Relaxed point defects in BaZn2As2 (Pnma)

Each is one defect in a periodic cell, named by the atoms that it adds and removes. Nearby atoms may have rearranged, and its site needn't be the most stable one. Unless it was free, the lattice is the bulk crystal's, which may come from another functional.

Zn in place of one As atom (As23Ba12Zn25, charge +1), relaxed in r2SCAN:
60
Lattice="-10.0329 0 0 0 0 -10.8733 0 -12.7386 0" pbc="T T T"
As -6.528 -3.203 -10.453
As -6.554 -11.67 -10.381
As -6.518 -7.42 -10.419
Zn -9.071 -11.702 -10.315
Zn -9.054 -7.44 -10.334
Zn -9.049 -3.204 -10.339
Zn -5.506 -1.077 -9.654
Zn -5.509 -9.545 -9.578
Zn -5.505 -5.299 -9.584
As -9.826 -9.584 -9.117
As -9.816 -5.326 -9.143
As -9.834 -1.087 -9.127
Ba -2.614 -11.701 -8.98
Ba -2.531 -7.428 -8.994
Ba -2.549 -3.187 -9.018
Ba -7.549 -11.686 -7.334
Ba -7.617 -7.416 -7.346
Ba -7.58 -3.188 -7.349
As -4.779 -1.132 -7.292
As -4.78 -9.554 -7.166
As -4.768 -5.331 -7.16
Zn -0.547 -9.592 -6.715
Zn -0.475 -5.293 -6.72
Zn -0.498 -1.023 -6.705
Zn -3.988 -7.438 -5.979
Zn -4.003 -3.187 -6.001
Zn -4.199 -11.773 -5.924
As -1.441 -7.44 -5.865
As -1.455 -3.172 -5.882
As -1.588 -11.685 -5.828
As -8.491 -9.596 -4.965
Zn -6.004 -9.439 -4.991
As -8.521 -5.308 -4.991
Zn -5.913 -1.06 -5.029
As -8.462 -1.035 -4.979
Zn -6.011 -5.29 -4.927
Zn -9.528 -3.178 -4.151
Zn -9.562 -11.702 -4.144
Zn -9.524 -7.447 -4.137
Zn -5.322 -11.683 -3.678
As -5.198 -7.435 -3.695
As -5.211 -3.141 -3.728
Ba -2.452 -5.3 -3.552
Ba -2.453 -9.527 -3.504
Ba -2.434 -1.098 -3.531
Ba -7.487 -5.311 -1.889
Ba -7.528 -9.528 -1.814
Ba -7.517 -1.073 -1.843
As -0.244 -11.656 -1.731
As -0.254 -7.412 -1.726
As -0.239 -3.148 -1.735
Zn -4.727 -11.621 -1.303
Zn -4.528 -7.446 -1.256
Zn -4.53 -3.173 -1.293
Zn -1.019 -9.571 -0.511
Zn -1.009 -5.283 -0.536
As -3.561 -1.032 -0.485
Zn -1.029 -1.025 -0.529
As -3.541 -9.56 -0.409
As -3.54 -5.303 -0.444

Zn in place of one As atom (As23Ba12Zn25, charge +3), relaxed in r2SCAN:
60
Lattice="-10.0329 0 0 0 0 -10.8733 0 -12.7386 0" pbc="T T T"
As -6.533 -11.67 -10.435
As -6.506 -7.415 -10.406
As -6.494 -3.189 -10.414
Zn -9.05 -11.685 -10.33
Zn -9.052 -7.43 -10.331
Zn -9.035 -3.215 -10.33
Zn -5.512 -9.552 -9.613
Zn -5.481 -5.304 -9.571
Zn -5.512 -1.046 -9.639
As -9.822 -5.32 -9.151
As -9.835 -9.573 -9.142
As -9.815 -1.075 -9.135
Ba -2.499 -11.695 -9.029
Ba -2.531 -7.426 -9.005
Ba -2.531 -3.202 -8.995
Ba -7.571 -11.678 -7.316
Ba -7.628 -7.42 -7.345
Ba -7.613 -3.197 -7.34
As -4.803 -9.551 -7.151
As -4.803 -1.075 -7.184
As -4.767 -5.315 -7.149
Zn -0.539 -9.582 -6.735
Zn -0.436 -5.304 -6.719
Zn -0.511 -1.036 -6.734
Zn -4.046 -11.69 -6.096
Zn -3.974 -7.423 -5.989
Zn -3.985 -3.198 -5.984
As -1.43 -7.434 -5.889
As -1.43 -3.181 -5.892
As -1.557 -11.686 -5.837
As -8.514 -9.585 -4.968
Zn -6.037 -9.402 -4.969
As -8.51 -5.309 -4.973
Zn -6.026 -1.183 -4.968
As -8.509 -1.043 -4.966
Zn -6.012 -5.312 -4.926
Zn -9.553 -11.69 -4.134
Zn -9.538 -7.418 -4.139
Zn -9.528 -3.208 -4.138
Zn -5.315 -11.699 -3.762
As -5.188 -7.444 -3.704
As -5.195 -3.171 -3.714
Ba -2.441 -5.303 -3.559
Ba -2.402 -9.508 -3.533
Ba -2.375 -1.122 -3.547
Ba -7.484 -5.299 -1.873
Ba -7.56 -9.47 -1.841
Ba -7.536 -1.126 -1.842
As -0.232 -11.664 -1.729
As -0.241 -7.416 -1.722
As -0.221 -3.172 -1.723
Zn -4.542 -7.426 -1.274
Zn -4.531 -3.198 -1.282
Zn -4.593 -11.669 -1.216
As -3.55 -9.562 -0.466
Zn -1.015 -9.561 -0.541
Zn -1.005 -5.291 -0.539
As -3.536 -1.056 -0.493
Zn -0.991 -1.051 -0.538
As -3.534 -5.314 -0.447

Zn in place of one As atom (As23Ba12Zn25, charge -1), loosely relaxed in r2SCAN:
60
Lattice="-10.0329 0 0 0 0 -10.8733 0 -12.7386 0" pbc="T T T"
As -6.535 -7.401 -10.472
As -6.533 -3.198 -10.47
As -6.535 -11.674 -10.404
Zn -9.045 -11.68 -10.325
Zn -9.056 -7.456 -10.345
Zn -9.05 -3.191 -10.335
Zn -5.504 -9.519 -9.635
Zn -5.508 -5.298 -9.592
Zn -5.498 -1.088 -9.64
As -9.831 -9.577 -9.113
As -9.799 -5.328 -9.138
As -9.813 -1.068 -9.11
Ba -2.621 -11.686 -8.977
Ba -2.555 -7.483 -8.988
Ba -2.55 -3.197 -8.986
Ba -7.484 -11.661 -7.316
As -4.785 -9.528 -7.263
Ba -7.527 -7.459 -7.338
Ba -7.527 -3.157 -7.33
As -4.768 -1.105 -7.284
As -4.788 -5.299 -7.18
Zn -0.501 -9.583 -6.675
Zn -0.485 -5.306 -6.715
Zn -0.486 -1.026 -6.674
Zn -4.058 -7.441 -5.998
Zn -4.029 -3.161 -5.99
Zn -4.218 -11.709 -5.937
As -1.514 -7.436 -5.881
As -1.477 -3.173 -5.865
As -1.599 -11.688 -5.829
As -8.495 -9.568 -5.003
As -8.529 -5.308 -5.023
As -8.428 -1.018 -4.979
Zn -5.874 -9.591 -4.859
Zn -5.988 -5.307 -4.891
Zn -5.8 -1.026 -4.884
Zn -9.544 -11.673 -4.159
Zn -9.544 -7.453 -4.183
Zn -9.507 -3.154 -4.176
Zn -5.289 -11.655 -3.682
As -5.249 -7.381 -3.71
As -5.224 -3.223 -3.708
Ba -2.553 -9.531 -3.532
Ba -2.491 -5.316 -3.549
Ba -2.512 -1.068 -3.51
Ba -7.451 -9.53 -1.893
Ba -7.477 -5.299 -1.926
Ba -7.447 -1.047 -1.868
As -0.238 -7.424 -1.758
As -0.228 -11.661 -1.741
As -0.231 -3.158 -1.749
Zn -4.673 -11.709 -1.335
Zn -4.518 -7.446 -1.291
Zn -4.509 -3.21 -1.287
Zn -1.002 -9.563 -0.543
Zn -0.985 -5.306 -0.543
Zn -0.994 -1.037 -0.526
As -3.528 -9.578 -0.444
As -3.514 -5.331 -0.421
As -3.516 -1.09 -0.432

Zn in place of one As atom (As23Ba12Zn25, charge -3), relaxed in r2SCAN:
60
Lattice="-10.0329 0 0 0 0 -10.8733 0 -12.7386 0" pbc="T T T"
As -6.535 -7.408 -10.485
As -6.539 -3.179 -10.478
As -6.527 -11.665 -10.377
Zn -9.051 -7.448 -10.364
Zn -9.053 -3.186 -10.365
Zn -9.03 -11.678 -10.307
Zn -5.494 -9.522 -9.614
Zn -5.531 -5.293 -9.618
Zn -5.495 -1.072 -9.6
As -9.807 -9.55 -9.13
As -9.806 -5.321 -9.131
As -9.81 -1.087 -9.136
Ba -2.556 -7.454 -8.964
Ba -2.558 -3.202 -8.966
Ba -2.613 -11.688 -8.943
Ba -7.542 -7.459 -7.34
Ba -7.547 -3.163 -7.342
Ba -7.522 -11.671 -7.24
As -4.803 -9.534 -7.229
As -4.831 -5.294 -7.202
As -4.794 -1.06 -7.22
Zn -0.476 -9.528 -6.689
Zn -0.52 -5.304 -6.698
Zn -0.48 -1.061 -6.698
Zn -4.101 -7.442 -5.986
Zn -4.093 -3.154 -5.982
As -1.47 -11.669 -5.925
As -1.568 -7.421 -5.866
As -1.559 -3.183 -5.872
Zn -4.105 -11.679 -5.773
As -8.531 -9.513 -5.015
As -8.538 -5.3 -5.032
As -8.538 -1.086 -5.019
Zn -5.987 -5.332 -4.883
Zn -5.931 -9.703 -4.813
Zn -5.931 -0.966 -4.811
Zn -9.562 -11.667 -4.214
Zn -9.568 -7.425 -4.194
Zn -9.566 -3.167 -4.191
As -5.277 -7.423 -3.698
As -5.274 -3.24 -3.698
Zn -5.265 -11.704 -3.638
Ba -2.584 -9.57 -3.544
Ba -2.511 -5.294 -3.538
Ba -2.574 -1.034 -3.531
Ba -7.445 -9.575 -1.912
Ba -7.499 -5.284 -1.938
Ba -7.451 -1.002 -1.91
As -0.235 -7.425 -1.764
As -0.236 -3.192 -1.765
As -0.215 -11.674 -1.744
Zn -4.526 -11.687 -1.383
Zn -4.52 -7.44 -1.29
Zn -4.521 -3.195 -1.29
Zn -0.987 -9.558 -0.547
Zn -0.984 -5.315 -0.548
Zn -0.988 -1.065 -0.545
As -3.496 -9.538 -0.4
As -3.512 -5.318 -0.417
As -3.5 -1.1 -0.394

Zn in place of one As atom (As23Ba12Zn25, charge +2, atomic moments summing to 0.5 μB), relaxed in r2SCAN:
60
Lattice="-10.0329 0 0 0 0 -10.8733 0 -12.7386 0" pbc="T T T"
As -6.549 -11.669 -10.411
As -6.514 -7.419 -10.414
As -6.512 -3.19 -10.433
Zn -9.069 -11.695 -10.324
Zn -9.056 -7.434 -10.331
Zn -9.045 -3.206 -10.333
Zn -5.512 -9.548 -9.592
Zn -5.501 -5.299 -9.579
Zn -5.512 -1.057 -9.64
As -9.839 -9.58 -9.13
As -9.825 -5.321 -9.147
As -9.833 -1.078 -9.131
Ba -2.575 -11.695 -8.999
Ba -2.537 -7.424 -9
Ba -2.546 -3.198 -9.006
Ba -7.562 -11.68 -7.332
Ba -7.626 -7.41 -7.345
Ba -7.602 -3.202 -7.344
As -4.791 -9.55 -7.16
As -4.774 -5.325 -7.155
As -4.794 -1.102 -7.231
Zn -0.542 -9.586 -6.725
Zn -0.468 -5.297 -6.72
Zn -0.516 -1.028 -6.722
Zn -4.135 -11.728 -5.989
Zn -3.987 -7.43 -5.981
Zn -4.001 -3.199 -5.99
As -1.442 -7.438 -5.878
As -1.45 -3.175 -5.888
As -1.576 -11.683 -5.831
As -8.502 -9.59 -4.962
Zn -6.018 -9.425 -4.982
As -8.524 -5.308 -4.979
Zn -5.968 -1.119 -4.992
As -8.488 -1.036 -4.973
Zn -6.018 -5.302 -4.925
Zn -9.563 -11.696 -4.139
Zn -9.542 -7.434 -4.138
Zn -9.534 -3.191 -4.145
Zn -5.309 -11.695 -3.71
As -5.199 -7.442 -3.697
As -5.206 -3.157 -3.716
Ba -2.453 -5.305 -3.553
Ba -2.427 -9.502 -3.516
Ba -2.403 -1.121 -3.532
Ba -7.487 -5.309 -1.876
Ba -7.551 -9.496 -1.818
Ba -7.531 -1.097 -1.839
As -0.243 -11.659 -1.732
As -0.252 -7.414 -1.722
As -0.234 -3.157 -1.726
Zn -4.663 -11.649 -1.257
Zn -4.534 -7.437 -1.265
Zn -4.527 -3.184 -1.284
Zn -1.023 -9.569 -0.527
Zn -1.012 -5.287 -0.535
As -3.555 -1.039 -0.485
Zn -1.015 -1.03 -0.533
As -3.552 -9.564 -0.442
As -3.541 -5.309 -0.443

Zn in place of one As atom (As23Ba12Zn25, charge -2, atomic moments summing to 0.4 μB), loosely relaxed in r2SCAN:
60
Lattice="-10.0329 0 0 0 0 -10.8733 0 -12.7386 0" pbc="T T T"
As -6.531 -7.403 -10.477
As -6.531 -3.196 -10.478
As -6.523 -11.671 -10.393
Zn -9.05 -7.456 -10.353
Zn -9.034 -11.682 -10.318
Zn -9.049 -3.191 -10.345
Zn -5.5 -9.52 -9.629
Zn -5.508 -5.298 -9.602
Zn -5.498 -1.087 -9.632
As -9.811 -9.567 -9.119
As -9.792 -5.327 -9.134
As -9.807 -1.078 -9.122
Ba -2.612 -11.696 -8.951
Ba -2.546 -7.467 -8.976
Ba -2.546 -3.189 -8.973
Ba -7.487 -11.677 -7.283
As -4.792 -9.532 -7.254
Ba -7.532 -7.465 -7.342
Ba -7.531 -3.148 -7.336
As -4.782 -1.088 -7.264
As -4.802 -5.302 -7.187
Zn -0.485 -9.56 -6.679
Zn -0.489 -5.301 -6.71
Zn -0.487 -1.038 -6.682
Zn -4.075 -7.45 -5.992
Zn -4.065 -3.155 -5.985
Zn -4.174 -11.696 -5.876
As -1.545 -11.675 -5.877
As -1.535 -7.426 -5.877
As -1.524 -3.177 -5.873
As -8.505 -9.544 -5.013
As -8.53 -5.304 -5.021
As -8.49 -1.059 -5.011
Zn -5.982 -5.319 -4.884
Zn -5.865 -0.993 -4.858
Zn -5.889 -9.655 -4.847
Zn -9.552 -11.674 -4.197
Zn -9.556 -7.446 -4.19
Zn -9.551 -3.158 -4.187
Zn -5.262 -11.685 -3.657
As -5.259 -7.407 -3.706
As -5.246 -3.225 -3.702
Ba -2.495 -5.305 -3.552
Ba -2.573 -9.59 -3.537
Ba -2.55 -1.011 -3.522
Ba -7.428 -9.573 -1.914
Ba -7.478 -5.286 -1.93
Ba -7.425 -1.007 -1.91
As -0.229 -7.421 -1.759
As -0.229 -3.173 -1.755
As -0.215 -11.665 -1.745
Zn -4.587 -11.692 -1.356
Zn -4.515 -7.445 -1.291
Zn -4.502 -3.204 -1.289
Zn -0.987 -9.557 -0.543
Zn -0.979 -5.307 -0.542
Zn -0.986 -1.048 -0.535
As -3.502 -9.551 -0.411
As -3.507 -5.327 -0.42
As -3.501 -1.093 -0.409
